Relaxed crystal structures

IrP3H3 (C2/m), relaxed in r2SCAN:
{"group": "C2/m", "cell": {"a": 6.553, "b": 11.604, "c": 5.027, "beta": 117.41}, "sites": [["Ir", "4g", 0, 0.3334, 0], ["P", "4i", 0.4475, 0, 0.2536], ["P", "8j", 0.9081, 0.1882, 0.2555], ["H", "4i", 0.2119, 0, 0.1745], ["H", "8j", 1.0105, 0.0838, 0.2355]]}

IrSi3P3 (Cmc21), relaxed in r2SCAN:
{"group": "Cmc2_1", "cell": {"a": 7.296, "b": 6.611, "c": 9.726}, "sites": [["Ir", "4a", 0, 0.8779, 0], ["Si", "4a", 0, 0.2363, 0.0718], ["Si", "8b", 0.2362, 0.9418, 0.8324], ["P", "4a", 0, 0.5178, 0.9373], ["P", "8b", 0.2264, 0.8081, 0.1782]]}

IrSi3P3 (R3m), relaxed in r2SCAN:
{"group": "R3m", "cell": {"a": 7.336, "c": 7.624}, "sites": [["Ir", "3a", 0, 0, 0], ["Si", "9b", 0.1566, 0.8434, 0.1808], ["P", "9b", 0.1723, 0.8277, 0.4732]]}
